Relaxed surfaces of WRh7 (Cmmm)

Miller indices refer to the conventional cell with roughly a = 11.4 Å, b = 3.8 Å, c = 15.3 Å. A slab's termination, or an adsorbate's site, needn't be the most stable one. Unless it was free, the lattice is the bulk crystal's, which may come from another functional.

A (112) slab (84 Rh and 12 W atoms), relaxed in r2SCAN:
96
Lattice="6.0334 0 0 2.4124 16.9347 0 0 0 27.7821" pbc="T T F"
Rh 2.375 6.584 7.504
Rh 5.461 0.217 7.725
Rh 6.637 8.535 7.761
Rh 3.507 2.045 7.984
Rh 4.807 10.559 8.023
Rh 1.844 4.038 8.22
W 3.065 12.584 8.418
Rh 6.026 6.039 8.491
Rh 7.354 14.522 8.477
Rh 4.202 8.064 8.674
Rh 5.44 16.537 8.765
Rh 2.415 10.054 8.997
W 1.231 1.549 9.062
Rh 5.501 3.505 9.227
Rh 6.704 12.014 9.186
Rh 4.821 14 9.374
Rh 3.638 5.551 9.537
W 1.802 7.444 9.768
Rh 3.043 16.022 9.787
Rh 4.867 1.025 10.08
Rh 6.081 9.518 10.093
Rh 3.017 3.031 10.345
Rh 4.187 11.519 10.367
Rh 1.211 5.058 10.632
Rh 2.418 13.451 10.635
Rh 5.476 6.996 10.912
Rh 6.646 15.474 10.932
Rh 2.36 0.532 11.162
Rh 3.597 8.982 11.174
Rh 0.59 2.458 11.41
W 1.796 11.018 11.421
Rh 4.837 4.509 11.732
Rh 6.046 12.966 11.723
Rh 2.953 6.499 11.971
Rh 4.204 14.981 11.994
W 8.44 16.923 12.243
Rh 7.235 8.481 12.268
Rh 4.239 1.978 12.515
Rh 5.487 10.453 12.538
Rh 2.403 3.989 12.786
Rh 3.613 12.44 12.808
W 6.628 5.916 13.049
Rh 7.846 14.477 13.101
Rh 4.831 7.953 13.34
Rh 6.078 16.411 13.356
Rh 1.789 1.463 13.601
Rh 2.96 9.956 13.589
Rh 6.037 3.504 13.918
Rh 7.236 11.883 13.865
Rh 4.279 5.432 14.193
Rh 5.451 13.925 14.181
Rh 2.409 7.435 14.442
Rh 3.574 15.912 14.426
Rh 5.427 0.911 14.681
W 6.645 9.472 14.733
Rh 3.626 2.948 14.975
Rh 4.837 11.398 14.996
Rh 1.753 4.935 15.244
Rh 3 13.41 15.267
Rh 6.038 6.906 15.514
W 7.246 15.399 15.539
Rh 3.035 0.407 15.788
Rh 4.287 8.889 15.811
Rh 2.403 10.878 16.05
Rh 1.194 2.421 16.059
W 5.444 4.369 16.361
Rh 6.65 12.929 16.372
Rh 3.643 6.406 16.608
Rh 4.879 14.856 16.62
Rh 3.006 16.848 16.85
Rh 1.764 8.391 16.87
Rh 4.821 1.937 17.147
Rh 6.029 10.329 17.15
Rh 3.053 3.869 17.415
Rh 4.222 12.356 17.437
Rh 1.158 5.87 17.689
Rh 2.372 14.362 17.702
W 5.438 7.944 18.014
Rh 6.609 16.3 17.995
Rh 3.602 9.836 18.245
Rh 2.418 1.387 18.409
Rh 0.535 3.373 18.596
Rh 1.738 11.883 18.555
W 6.009 13.838 18.72
Rh 4.825 5.333 18.785
Rh 4.212 15.785 19.017
Rh 3.037 7.323 19.108
Rh 5.919 0.866 19.305
Rh 7.247 9.348 19.291
W 4.174 2.804 19.364
Rh 5.395 11.35 19.562
Rh 2.433 4.829 19.759
Rh 3.733 13.342 19.798
Rh 6.636 6.853 20.021
Rh 7.812 15.171 20.057
Rh 4.865 8.803 20.278

A (312) slab (105 Rh and 15 W atoms), relaxed in r2SCAN with the first 48 atoms held:
120
Lattice="8.094 0 0 -2.6992 16.2327 0 0 0 26.886" pbc="T T F"
Rh 0 7.219 11.205
Rh 2.694 7.221 11.201
Rh 5.4 7.218 11.208
Rh 0.034 15.324 11.238
W 2.697 15.336 11.205
Rh 5.361 15.347 11.172
W 6.745 4.908 11.821
Rh 1.306 4.983 11.802
Rh 4.037 13.102 11.837
Rh 4.09 4.955 11.882
Rh -1.339 13.095 11.856
Rh 1.349 13.132 11.858
Rh -0.008 2.721 12.471
Rh 2.707 2.716 12.487
Rh 5.397 2.764 12.495
Rh 0 10.778 12.459
Rh 2.69 10.827 12.467
Rh 5.404 10.821 12.483
Rh 1.36 0.44 13.117
Rh 4.048 0.41 13.096
Rh 6.736 0.447 13.098
W -1.349 8.634 13.134
Rh 1.306 8.587 13.072
Rh 4.09 8.559 13.153
Rh -0.003 6.324 13.746
Rh 5.397 6.323 13.749
W 0 14.439 13.749
Rh 2.663 14.451 13.717
Rh 2.702 6.321 13.753
Rh 5.431 14.427 13.782
Rh 6.703 4.086 14.346
W 4.048 4.011 14.365
Rh 1.393 4.058 14.427
Rh -1.349 12.235 14.403
Rh 1.339 12.205 14.382
Rh 4.057 12.199 14.401
Rh 0.009 1.819 15.031
Rh 5.389 1.824 15.016
Rh 2.699 1.867 15.04
Rh -0.008 9.93 15.012
Rh 2.707 9.924 15.028
Rh 5.397 9.881 15.004
Rh 6.703 7.69 15.616
Rh -1.349 15.746 15.64
Rh 1.339 15.783 15.642
Rh 1.393 7.662 15.697
W 4.048 7.737 15.678
Rh 4.057 15.776 15.662
Rh 0.053 4.473 7.499
Rh 2.67 4.518 7.526
Rh -0.034 12.545 7.537
Rh 5.374 12.514 7.464
Rh 2.741 12.592 7.491
Rh 5.36 4.461 7.556
Rh 1.315 2.217 8.045
Rh -1.392 10.369 8.045
Rh 4.03 2.242 8.117
Rh 6.782 2.28 8.104
Rh 1.391 10.361 8.086
W 4.07 10.476 8.205
Rh 2.676 0.047 8.666
Rh 5.424 0.026 8.713
Rh 2.673 8.142 8.683
Rh 0.031 8.15 8.704
Rh 5.395 8.17 8.716
W 0.031 0.036 8.815
Rh 4.021 5.931 9.235
Rh 4.074 14.072 9.2
W 1.367 5.828 9.294
Rh 6.771 5.877 9.319
Rh 1.357 14.026 9.281
Rh -1.336 14.056 9.251
Rh 2.697 11.696 9.946
Rh 5.392 11.74 9.948
Rh 2.698 3.644 9.955
Rh 5.4 3.615 9.973
Rh 0.009 3.674 9.964
Rh 0.009 11.725 9.985
W 1.355 9.497 10.54
Rh 3.997 9.49 10.543
Rh 1.348 1.341 10.553
Rh 4.065 1.33 10.604
Rh 6.754 1.301 10.565
Rh -1.314 9.446 10.595
Rh 5.368 5.438 16.241
Rh 0.01 5.426 16.29
Rh 2.69 5.427 16.301
Rh 2.74 13.533 16.318
Rh -0.04 13.557 16.277
W 5.397 13.558 16.309
Rh 6.797 3.143 16.911
Rh 4.001 3.18 16.911
Rh -1.362 11.295 16.885
Rh 1.35 11.285 16.925
Rh 4.041 11.32 16.921
W 1.361 3.089 16.992
Rh -0.013 0.904 17.636
Rh 2.687 0.896 17.571
Rh 5.39 0.86 17.63
Rh -0.017 8.968 17.619
Rh 5.395 8.979 17.587
Rh 2.664 8.954 17.651
W 1.306 6.792 18.049
Rh 3.998 6.776 18.143
Rh 6.795 6.725 18.209
Rh -1.368 14.843 18.161
Rh 1.354 14.826 18.171
Rh 4.026 14.806 18.206
W 2.684 12.566 18.658
Rh 0.023 4.486 18.801
Rh 2.651 4.502 18.801
Rh 5.395 4.492 18.753
Rh 0.037 12.64 18.826
Rh 5.369 12.632 18.773
W 6.671 2.331 19.193
Rh -1.319 10.468 19.333
Rh 1.272 2.296 19.427
Rh 4.147 2.282 19.435
Rh 4.005 10.426 19.371
Rh 1.377 10.503 19.413

A (112) slab (84 Rh and 12 W atoms), relaxed in r2SCAN with the first 36 atoms held:
96
Lattice="6.0334 0 0 2.4124 16.9347 0 0 0 27.5673" pbc="T T F"
Rh 5.43 0.909 11.461
W 6.637 9.479 11.509
Rh 3.631 2.948 11.762
Rh 4.837 11.405 11.757
Rh 1.753 4.943 12.013
Rh 3.003 13.417 12.032
Rh 6.033 6.92 12.301
W 7.24 15.388 12.301
Rh 3.031 0.423 12.571
Rh 4.281 8.897 12.59
Rh 1.196 2.435 12.846
Rh 2.402 10.892 12.841
W 5.43 4.361 13.093
Rh 6.637 12.931 13.142
Rh 3.625 6.404 13.393
Rh 4.873 14.865 13.406
Rh 1.753 8.398 13.646
Rh 3.003 16.846 13.653
Rh 6.033 10.331 13.914
Rh 4.827 1.962 13.96
Rh 3.075 3.895 14.229
Rh 4.237 12.382 14.221
Rh 1.202 5.89 14.481
Rh 2.367 14.363 14.469
Rh 6.637 16.297 14.733
W 5.43 7.932 14.782
Rh 2.425 1.401 15.034
Rh 3.631 9.858 15.029
Rh 0.546 3.396 15.285
Rh 1.796 11.87 15.304
Rh 4.827 5.373 15.573
W 6.033 13.84 15.573
Rh 4.237 15.811 15.843
Rh 3.075 7.35 15.862
Rh 6.023 0.888 16.118
Rh 7.229 9.345 16.113
Rh 1.171 5.036 7.545
Rh 2.401 13.313 7.471
Rh 5.422 6.985 7.802
Rh 6.692 15.533 7.762
Rh 2.319 0.489 8.029
Rh 3.595 9.008 8.071
Rh 0.628 2.485 8.269
W 1.864 11.081 8.409
Rh 4.826 4.486 8.536
Rh 6.078 12.97 8.532
Rh 2.998 6.51 8.724
Rh 4.222 14.975 8.777
Rh 1.209 8.483 9.065
W 2.436 16.926 9.086
Rh 5.503 10.445 9.243
Rh 4.297 1.946 9.274
Rh 3.675 12.44 9.538
Rh 2.432 3.996 9.581
W 6.63 5.902 9.805
Rh 7.855 14.481 9.848
Rh 4.869 7.972 10.136
Rh 6.076 16.417 10.13
Rh 1.813 1.471 10.383
Rh 2.974 9.965 10.405
Rh 6.039 3.508 10.679
Rh 7.237 11.888 10.665
Rh 4.272 5.443 10.958
Rh 5.439 13.936 10.988
Rh 2.394 7.431 11.225
Rh 3.563 15.915 11.205
W 4.247 2.826 16.405
Rh 5.441 11.387 16.413
Rh 2.43 4.859 16.637
Rh 3.676 13.317 16.661
Rh 6.581 6.856 16.923
Rh 7.832 15.306 16.896
Rh 3.616 0.399 17.2
Rh 4.811 8.79 17.2
Rh 1.835 2.334 17.454
Rh 3.007 10.817 17.474
Rh 7.199 12.83 17.738
Rh 5.991 4.326 17.752
Rh 5.403 14.764 18.035
W 4.195 6.409 18.083
Rh 2.434 8.273 18.318
Rh 3.622 16.779 18.446
Rh 5.364 1.825 18.646
Rh 6.603 10.33 18.597
Rh 3.615 3.784 18.801
W 4.81 12.273 18.763
Rh 1.874 5.789 19.083
Rh 3.012 14.243 19.058
Rh 6.014 7.8 19.316
Rh 7.127 16.253 19.347
W 2.952 1.289 19.412
Rh 4.242 9.906 19.593
Rh 1.253 3.242 19.83
Rh 2.505 11.809 19.835
Rh 5.366 5.358 20.021
Rh 6.596 13.634 20.094

A (101) slab (63 Rh and 9 W atoms), relaxed in r2SCAN:
72
Lattice="3.8151 0 0 0 19.1164 0 0 0 29.1556" pbc="T T F"
Rh 0 6.592 7.446
Rh 0 9.166 7.791
Rh 0 11.859 8.215
Rh 1.908 5.064 8.565
Rh 0 14.58 8.569
W 1.908 7.728 8.848
Rh 0 17.172 8.935
Rh 1.908 10.345 9.253
Rh 0 0.755 9.354
Rh 0 3.483 9.617
Rh 1.908 13.04 9.631
Rh 0 6.139 9.998
W 1.908 15.685 10.038
Rh 0 8.784 10.332
Rh 1.908 18.346 10.385
Rh 1.908 1.923 10.745
Rh 0 11.494 10.788
W 1.908 4.517 11.12
Rh 0 14.201 11.107
Rh 1.908 7.26 11.516
Rh 0 16.802 11.486
Rh 0 0.373 11.916
Rh 1.908 9.986 11.981
Rh 0 3.091 12.225
Rh 1.908 12.581 12.347
Rh 0 5.688 12.6
Rh 1.908 15.299 12.666
Rh 0 8.424 13.032
Rh 1.908 18.002 13.111
W 0 11.14 13.413
Rh 1.908 1.492 13.467
Rh 1.908 4.21 13.788
Rh 0 13.756 13.815
Rh 1.908 6.914 14.224
Rh 0 16.461 14.204
W 0 0 14.578
Rh 1.908 9.558 14.578
Rh 1.908 12.203 14.931
Rh 0 2.655 14.952
Rh 0 5.36 15.341
Rh 1.908 14.906 15.368
W 0 7.976 15.743
Rh 1.908 17.624 15.688
Rh 1.908 1.115 16.044
Rh 0 10.692 16.123
Rh 1.908 3.817 16.49
Rh 0 13.428 16.555
Rh 1.908 6.535 16.808
Rh 0 16.026 16.93
Rh 1.908 9.13 17.175
Rh 0 18.744 17.24
Rh 1.908 11.856 17.639
Rh 0 2.314 17.67
Rh 0 4.915 18.049
W 1.908 14.599 18.036
Rh 0 7.623 18.368
Rh 1.908 17.194 18.411
Rh 1.908 0.771 18.771
Rh 0 10.333 18.824
W 1.908 3.431 19.118
Rh 0 12.977 19.157
Rh 1.908 6.077 19.525
Rh 0 15.634 19.539
Rh 0 18.362 19.802
Rh 1.908 8.771 19.902
Rh 0 1.944 20.221
W 1.908 11.389 20.308
Rh 0 4.537 20.587
Rh 1.908 14.052 20.591
Rh 0 7.257 20.941
Rh 0 9.95 21.365
Rh 0 12.524 21.71

A (203) slab (63 Rh and 9 W atoms), relaxed in r2SCAN with the first 27 atoms held:
72
Lattice="3.8151 0 0 1.9076 23.0055 0 0 0 25.9707" pbc="T T F"
Rh 1.908 14.767 10.874
Rh 1.908 12.017 10.982
Rh 1.908 9.367 11.179
Rh 1.908 6.716 11.376
Rh 1.908 3.966 11.484
Rh 1.908 1.239 11.694
Rh 3.815 21.618 11.847
Rh 3.815 18.884 11.95
Rh 3.815 16.15 12.172
Rh 3.815 13.532 12.333
Rh 3.815 10.787 12.445
W 3.815 8.052 12.653
Rh 3.815 5.408 12.77
Rh 3.815 2.675 12.928
W 0 0 13.084
Rh 1.908 20.33 13.239
Rh 1.908 17.598 13.398
W 1.908 14.953 13.514
Rh 1.908 12.219 13.722
Rh 1.908 9.474 13.835
Rh 1.908 6.855 13.996
Rh 1.908 4.121 14.217
Rh 1.908 1.388 14.321
Rh 3.815 21.767 14.473
Rh 3.815 19.039 14.683
Rh 3.815 16.289 14.792
Rh 3.815 13.639 14.988
Rh 3.815 5.026 7.494
Rh 3.815 2.427 7.613
Rh 1.908 22.708 7.814
Rh 1.908 19.963 7.929
Rh 1.908 17.349 8.088
Rh 1.908 14.621 8.273
Rh 1.908 11.865 8.413
Rh 1.908 9.256 8.578
Rh 1.908 6.498 8.747
W 1.908 3.781 8.842
Rh 1.908 1.129 8.974
Rh 3.815 21.408 9.12
W 3.815 18.734 9.298
Rh 3.815 16.052 9.417
Rh 3.815 13.331 9.603
W 3.815 10.689 9.722
Rh 3.815 7.946 9.92
Rh 3.815 5.19 10.033
Rh 3.815 2.565 10.183
Rh 1.908 22.843 10.39
Rh 1.908 20.113 10.499
Rh 1.908 17.489 10.657
Rh 3.815 10.993 15.2
Rh 3.815 8.239 15.303
Rh 3.815 5.51 15.532
Rh 3.815 2.886 15.67
Rh 3.815 0.163 15.787
Rh 1.908 20.441 15.971
Rh 1.908 15.081 16.233
Rh 1.908 17.821 16.21
W 1.908 12.314 16.452
Rh 1.908 9.674 16.574
Rh 1.908 6.948 16.746
W 1.908 4.266 16.875
Rh 1.908 1.589 17.046
W 3.815 19.241 17.243
Rh 3.815 21.866 17.195
Rh 3.815 16.528 17.416
Rh 3.815 13.751 17.591
Rh 3.815 11.14 17.763
Rh 3.815 8.379 17.899
Rh 3.815 5.634 18.092
Rh 3.815 3.008 18.24
Rh 3.815 0.279 18.365
Rh 1.908 20.379 18.54

A (113) slab (84 Rh and 12 W atoms), relaxed in r2SCAN with the first 36 atoms held:
96
Lattice="6.0334 0 0 -2.4148 18.7692 0 0 0 26.3995" pbc="T T F"
Rh -0.546 7.117 11.064
W 0 0 11.169
Rh 4.165 11.652 11.275
Rh 4.837 4.52 11.422
Rh 3.016 16.204 11.569
Rh 3.614 9.037 11.66
Rh 4.237 1.893 11.778
Rh 2.412 13.509 11.876
Rh 2.959 6.441 12.017
Rh 1.252 18.062 12.166
W 1.809 10.996 12.312
Rh 2.402 3.827 12.4
Rh 0.616 15.475 12.536
Rh 1.206 8.338 12.646
Rh 1.796 1.201 12.755
Rh 0.01 12.849 12.891
W 0.603 5.68 12.979
Rh -1.254 17.382 13.125
Rh -0.546 10.234 13.275
Rh 0 3.166 13.415
Rh -1.825 14.782 13.513
Rh 4.831 7.639 13.631
Rh 5.43 0.471 13.722
Rh 3.608 12.155 13.869
Rh 4.281 5.023 14.016
W 2.412 16.675 14.122
Rh 2.959 9.558 14.227
Rh 3.631 2.427 14.374
Rh 1.809 14.11 14.521
Rh 2.408 6.943 14.612
Rh 0.616 18.569 14.731
Rh 1.206 11.415 14.829
Rh 1.753 4.347 14.969
Rh 0.046 15.968 15.118
W 0.603 8.902 15.264
Rh 1.196 1.733 15.352
Rh 1.818 14.4 7.519
Rh 2.371 7.306 7.621
Rh 2.97 0.319 7.709
Rh 1.778 4.648 7.925
Rh 1.201 11.892 7.863
Rh -0.028 16.334 8.11
Rh 0.648 9.237 8.176
W 1.265 2.098 8.416
Rh -0.658 13.702 8.37
Rh 0.009 6.615 8.509
Rh -1.791 18.271 8.652
Rh -1.189 11.134 8.793
Rh 5.488 3.971 8.87
Rh 3.655 15.626 8.936
Rh 4.225 8.533 9.046
Rh 4.892 1.389 9.158
W 3.019 13.089 9.336
Rh 3.64 5.916 9.462
Rh 1.852 17.567 9.575
Rh 3.042 3.296 9.748
Rh 2.427 10.43 9.717
W 1.83 7.784 10.002
Rh 1.247 14.949 9.963
Rh 2.395 0.709 10.203
Rh 0.639 12.328 10.335
Rh 1.218 5.262 10.456
Rh -0.616 16.875 10.595
Rh 0.03 9.72 10.692
Rh 0.6 2.557 10.784
Rh -1.238 14.247 10.919
Rh -0.575 13.384 15.496
Rh 0.008 6.246 15.612
Rh -1.82 17.87 15.681
Rh -1.204 10.759 15.81
W 5.457 3.611 16.014
Rh 3.579 15.286 16.076
Rh 4.255 8.153 16.19
Rh 4.822 1.072 16.306
Rh 2.968 12.675 16.446
Rh 3.619 5.55 16.635
Rh 1.772 17.148 16.726
Rh 2.368 10.069 16.826
Rh 3.031 2.941 17.023
W 1.199 14.579 17.054
Rh 1.724 7.467 17.25
Rh 2.408 0.307 17.444
Rh 1.174 4.83 17.544
Rh 0.569 12.001 17.475
Rh -0.624 16.463 17.629
Rh -0.018 9.368 17.753
Rh 0.515 2.256 17.957
W -0.673 6.826 18.006
Rh -1.167 13.898 18.046
Rh 4.248 11.298 18.297
Rh 3.504 18.386 18.275
Rh 4.845 4.173 18.471
W 4.248 1.415 18.621
Rh 3.031 15.734 18.564
Rh 3.677 8.494 18.702
Rh 2.384 13.233 18.883

A (310) slab (84 Rh and 12 W atoms), relaxed in r2SCAN with the first 48 atoms held:
96
Lattice="8.094 0 0 0 15.3096 0 0 0 24.2604" pbc="T T F"
W 0 0 10.103
Rh 2.663 0 10.068
Rh 5.431 0 10.137
Rh 2.69 3.833 10.094
Rh 5.404 3.833 10.111
Rh 0 3.881 10.103
Rh 0 7.655 10.103
Rh 2.694 7.655 10.099
Rh 5.4 7.655 10.106
Rh 0 11.428 10.103
Rh 2.69 11.476 10.094
Rh 5.404 11.476 10.111
Rh 1.339 1.896 11.441
Rh 1.306 5.744 11.409
Rh 1.306 9.565 11.409
Rh 1.339 13.413 11.441
Rh 4.057 1.896 11.462
Rh 6.745 1.861 11.452
Rh 4.09 5.744 11.494
W 6.745 5.68 11.452
Rh 4.09 9.565 11.494
W 6.745 9.63 11.452
Rh 4.057 13.413 11.462
Rh 6.745 13.448 11.452
Rh 2.733 0 12.835
W 5.397 0 12.801
Rh 8.06 0 12.766
Rh 2.707 3.833 12.809
Rh 8.086 3.833 12.792
Rh 5.397 3.881 12.801
Rh 2.702 7.655 12.804
Rh 5.397 7.655 12.801
Rh 8.091 7.655 12.797
Rh 5.397 11.428 12.801
Rh 2.707 11.476 12.809
Rh 8.086 11.476 12.792
Rh 4.048 1.861 14.15
Rh 6.736 1.896 14.139
W 4.048 5.68 14.15
Rh 6.703 5.744 14.107
W 4.048 9.63 14.15
Rh 6.703 9.565 14.107
Rh 4.048 13.448 14.15
Rh 6.736 13.413 14.139
Rh 1.36 1.896 14.16
Rh 1.393 5.744 14.192
Rh 1.393 9.565 14.192
Rh 1.36 13.413 14.16
Rh 5.338 0 7.423
Rh 0.051 0 7.502
Rh 5.374 3.847 7.538
Rh 0.031 3.851 7.509
Rh 2.662 3.922 7.501
Rh 0.05 7.655 7.507
Rh 2.641 7.655 7.498
Rh 5.384 7.655 7.547
Rh 2.662 11.388 7.501
Rh 0.031 11.459 7.509
Rh 5.374 11.463 7.538
W 2.75 0 7.65
Rh 1.372 1.895 8.65
Rh 1.372 13.415 8.65
Rh 4.054 1.89 8.678
Rh 6.759 1.911 8.739
W 1.356 5.723 8.728
Rh 4.022 5.749 8.698
W 1.356 9.587 8.728
Rh 4.022 9.561 8.698
Rh 4.054 13.419 8.678
Rh 6.759 13.399 8.739
Rh 6.755 5.759 8.778
Rh 6.755 9.55 8.778
W 2.7 0 15.501
Rh 5.384 0 15.489
Rh 5.389 3.83 15.517
Rh 5.359 7.655 15.493
Rh 5.389 11.48 15.517
Rh 0.014 0 15.552
Rh 2.683 3.839 15.585
Rh 8.083 3.824 15.57
Rh 2.661 7.655 15.609
Rh 8.087 7.655 15.597
Rh 2.683 11.47 15.585
Rh 8.083 11.486 15.57
W 1.282 5.693 16.602
W 1.282 9.616 16.602
Rh 4.013 1.89 16.741
Rh 6.764 1.887 16.716
Rh 4.013 13.42 16.741
Rh 6.764 13.423 16.716
Rh 1.387 1.811 16.76
Rh 6.841 5.737 16.836
Rh 3.977 5.752 16.758
Rh 3.977 9.558 16.758
Rh 6.841 9.572 16.836
Rh 1.387 13.499 16.76

A (115) slab (105 Rh and 15 W atoms), relaxed in r2SCAN with the first 46 atoms held:
120
Lattice="6.0334 0 0 -0.0024 23.7042 0 0 0 26.873" pbc="T T F"
Rh 0.588 19.259 11.236
Rh 4.837 4.315 11.33
W 3.016 13.128 11.468
Rh 1.158 21.874 11.508
Rh 5.487 6.919 11.63
Rh 3.619 15.671 11.672
Rh 1.796 0.768 11.794
Rh 0.004 9.548 11.909
Rh 4.222 18.357 12.045
Rh 2.402 3.4 12.105
Rh 0.66 12.15 12.21
W 4.825 20.941 12.297
Rh 2.959 6.027 12.385
Rh 1.216 14.778 12.49
Rh 5.428 23.525 12.549
Rh 3.614 8.63 12.686
Rh 1.822 17.41 12.8
Rh 0 2.507 12.923
Rh 4.165 11.259 12.964
W 0.603 5.05 13.127
Rh 2.458 20.008 13.087
Rh 4.815 13.863 13.265
Rh 3.028 22.623 13.359
Rh 1.206 7.707 13.466
Rh 5.415 16.496 13.574
Rh 3.631 1.552 13.668
W 1.809 10.364 13.805
Rh 5.985 19.111 13.846
Rh 4.281 4.156 13.968
Rh 2.412 12.907 14.009
Rh 0.588 21.709 14.132
Rh 4.831 6.785 14.246
Rh 1.196 0.636 14.442
Rh 3.016 15.594 14.383
Rh 5.487 9.387 14.548
W 3.619 18.178 14.635
Rh 1.753 3.264 14.722
Rh 0.01 12.015 14.828
Rh 4.222 20.761 14.887
Rh 2.408 5.866 15.024
Rh 0.616 14.647 15.138
Rh 2.959 8.495 15.302
Rh 4.825 23.448 15.261
Rh 1.252 17.245 15.424
W 5.43 2.287 15.465
Rh 3.608 11.099 15.602
Rh 0.634 0.262 7.415
Rh 4.817 9.013 7.534
Rh 5.303 11.565 7.802
W 1.179 2.79 7.908
Rh 1.788 5.283 7.941
Rh 5.98 14.214 8.113
Rh 4.225 23.033 8.192
Rh 2.423 8.029 8.276
Rh 4.901 1.869 8.412
Rh 0.54 16.778 8.393
W 3.123 10.547 8.628
Rh 5.485 4.458 8.728
Rh 1.149 19.384 8.734
Rh 3.629 13.237 8.867
Rh 1.837 22.034 8.938
Rh 0.037 7.091 8.98
Rh 2.422 0.95 9.162
Rh 0.688 9.746 9.173
W 4.317 15.868 9.248
Rh 3.061 3.552 9.416
Rh 4.839 18.431 9.37
Rh 1.275 12.337 9.556
Rh 5.44 21.101 9.692
Rh 3.626 6.147 9.774
Rh 1.876 14.945 9.753
W 0.004 23.671 9.902
Rh 4.181 8.77 10.06
Rh 2.477 17.552 10.108
Rh 0.604 2.571 10.259
Rh 4.823 11.398 10.354
Rh 3.043 20.145 10.407
Rh 1.216 5.288 10.569
Rh 5.399 14.033 10.656
Rh 3.678 22.749 10.739
W 1.797 7.816 10.758
Rh 0 16.63 10.938
Rh 4.233 1.668 11.042
Rh 2.395 10.463 11.119
Rh 1.826 19.853 15.672
Rh 0.022 4.955 15.817
Rh 4.18 13.736 15.891
Rh 2.411 22.487 15.988
W 0.62 7.612 16.17
Rh 4.772 16.358 16.203
Rh 3.051 1.382 16.266
Rh 1.194 10.159 16.377
Rh 5.399 18.975 16.511
Rh 3.625 4.017 16.57
Rh 1.74 12.818 16.755
Rh 5.974 21.563 16.819
Rh 4.273 6.648 16.862
W 2.386 15.402 16.957
Rh 4.811 9.282 17.128
Rh 0.538 0.469 17.171
Rh 2.999 18.012 17.228
Rh 1.144 3.076 17.368
Rh 5.417 11.877 17.391
Rh 3.609 20.684 17.556
Rh 0.019 14.52 17.717
W 4.131 23.247 17.678
Rh 1.737 5.669 17.757
Rh 2.409 8.297 17.901
Rh 0.601 17.073 17.96
Rh 4.821 2.172 18.057
Rh 3.03 10.995 18.103
Rh 1.272 19.734 18.184
W 5.337 4.872 18.292
Rh 3.583 13.576 18.394
Rh 1.876 22.342 18.534
Rh 6.02 7.361 18.634
Rh 4.182 16.074 18.687
Rh 2.468 1.201 18.812
Rh 3.153 3.844 19.123
Rh 3.64 6.391 19.397

A (116) slab (105 Rh and 15 W atoms), relaxed in r2SCAN:
120
Lattice="6.0334 0 0 1.2038 26.5704 0 0 0 26.5524" pbc="T T F"
Rh 3.592 21.064 7.494
Rh 0.558 10.363 8.008
Rh 4.077 23.571 7.997
Rh 1.225 20.035 8.165
Rh 1.111 12.851 8.516
Rh 4.754 26.164 8.533
Rh 4.246 9.307 8.69
W 1.901 22.481 8.747
Rh 4.837 19.081 8.851
Rh 4.142 2.127 9.041
Rh 1.731 15.378 9.062
Rh 5.502 21.635 9.194
Rh 2.41 25.138 9.197
W 4.898 11.816 9.283
Rh 1.813 8.367 9.371
Rh 2.426 17.975 9.501
Rh 4.753 4.692 9.604
Rh 5.418 14.393 9.617
Rh 2.471 10.907 9.682
W 1.898 1.147 9.812
Rh 6.087 24.166 9.801
Rh 5.434 7.262 10.037
Rh 2.976 20.581 10.008
Rh 5.481 0.193 10.203
Rh 2.416 3.687 10.162
Rh 6.022 17.024 10.155
Rh 3.07 13.44 10.272
Rh 6.006 9.871 10.517
Rh 3.609 23.162 10.534
W 6.641 19.526 10.587
Rh 3.006 6.31 10.686
Rh 6.085 2.739 10.809
Rh 3.626 16.004 10.802
Rh 0.592 12.443 11.03
Rh 4.177 25.761 11.059
W 3.602 8.843 11.155
Rh 1.175 22.156 11.201
Rh 0.614 5.301 11.363
Rh 4.287 18.566 11.372
Rh 3.615 1.752 11.569
Rh 1.194 15.04 11.564
Rh 4.184 11.414 11.665
W 1.769 24.79 11.738
Rh 1.259 7.857 11.9
Rh 4.832 21.173 11.925
Rh 4.217 4.341 12.115
Rh 1.738 17.636 12.051
Rh 1.162 0.726 12.2
Rh 4.799 14.076 12.236
Rh 1.814 10.445 12.397
Rh 5.491 23.739 12.458
Rh 4.773 6.926 12.577
Rh 2.404 20.203 12.606
W 5.416 16.59 12.669
Rh 1.797 3.373 12.783
Rh 6.029 26.325 12.938
Rh 2.436 13.046 12.959
Rh 5.4 9.484 13.062
Rh 2.96 22.798 13.096
W 2.412 5.916 13.276
Rh 6.031 19.202 13.276
Rh 5.459 2.349 13.491
Rh 3.069 15.605 13.456
Rh 6.033 12.078 13.614
Rh 3.593 25.358 13.593
Rh 3.027 8.46 13.769
Rh 3.624 18.2 13.946
W 6.646 21.813 13.884
Rh 6.085 4.907 13.976
Rh 6.571 14.664 14.094
Rh 3.01 1.388 14.156
Rh 1.229 24.327 14.316
Rh 0.608 7.492 14.438
Rh 3.663 11.107 14.353
Rh 4.291 20.767 14.501
Rh 1.197 17.23 14.628
Rh 3.566 3.976 14.652
W 4.259 13.613 14.815
Rh 0.641 0.419 14.888
Rh 1.21 10.081 14.983
Rh 4.834 23.364 14.989
Rh 4.211 6.532 15.19
Rh 1.741 19.837 15.181
W 1.222 2.99 15.397
Rh 4.854 16.248 15.351
Rh 1.852 12.643 15.493
Rh 5.436 25.96 15.522
Rh 4.773 9.094 15.743
Rh 2.403 22.399 15.751
Rh 1.819 5.522 15.867
Rh 4.852 1.962 16.035
Rh 2.42 15.241 16.018
W 5.421 18.877 15.966
Rh 5.377 11.639 16.35
Rh 2.959 24.963 16.281
Rh 2.409 8.145 16.39
Rh 6.04 21.379 16.398
Rh 5.424 4.571 16.516
Rh 3.053 17.822 16.545
W 2.927 10.686 16.741
Rh 5.975 14.237 16.751
Rh 2.354 0.926 16.87
Rh 6.105 7.141 16.948
Rh 6.644 24.01 16.935
Rh 3.602 20.428 17.051
Rh 3.012 3.466 17.181
W 5.961 0.017 17.269
Rh 3.619 13.266 17.355
Rh 6.56 16.769 17.358
Rh 0.683 9.706 17.511
Rh 4.298 23.026 17.49
Rh 1.191 19.322 17.702
W 4.128 15.922 17.805
Rh 0.579 2.526 17.863
Rh 1.274 12.239 18.02
Rh 4.918 25.552 18.037
Rh 4.803 18.368 18.387
Rh 4.267 1.47 18.544
Rh 1.951 14.832 18.555
Rh 2.437 17.339 19.058
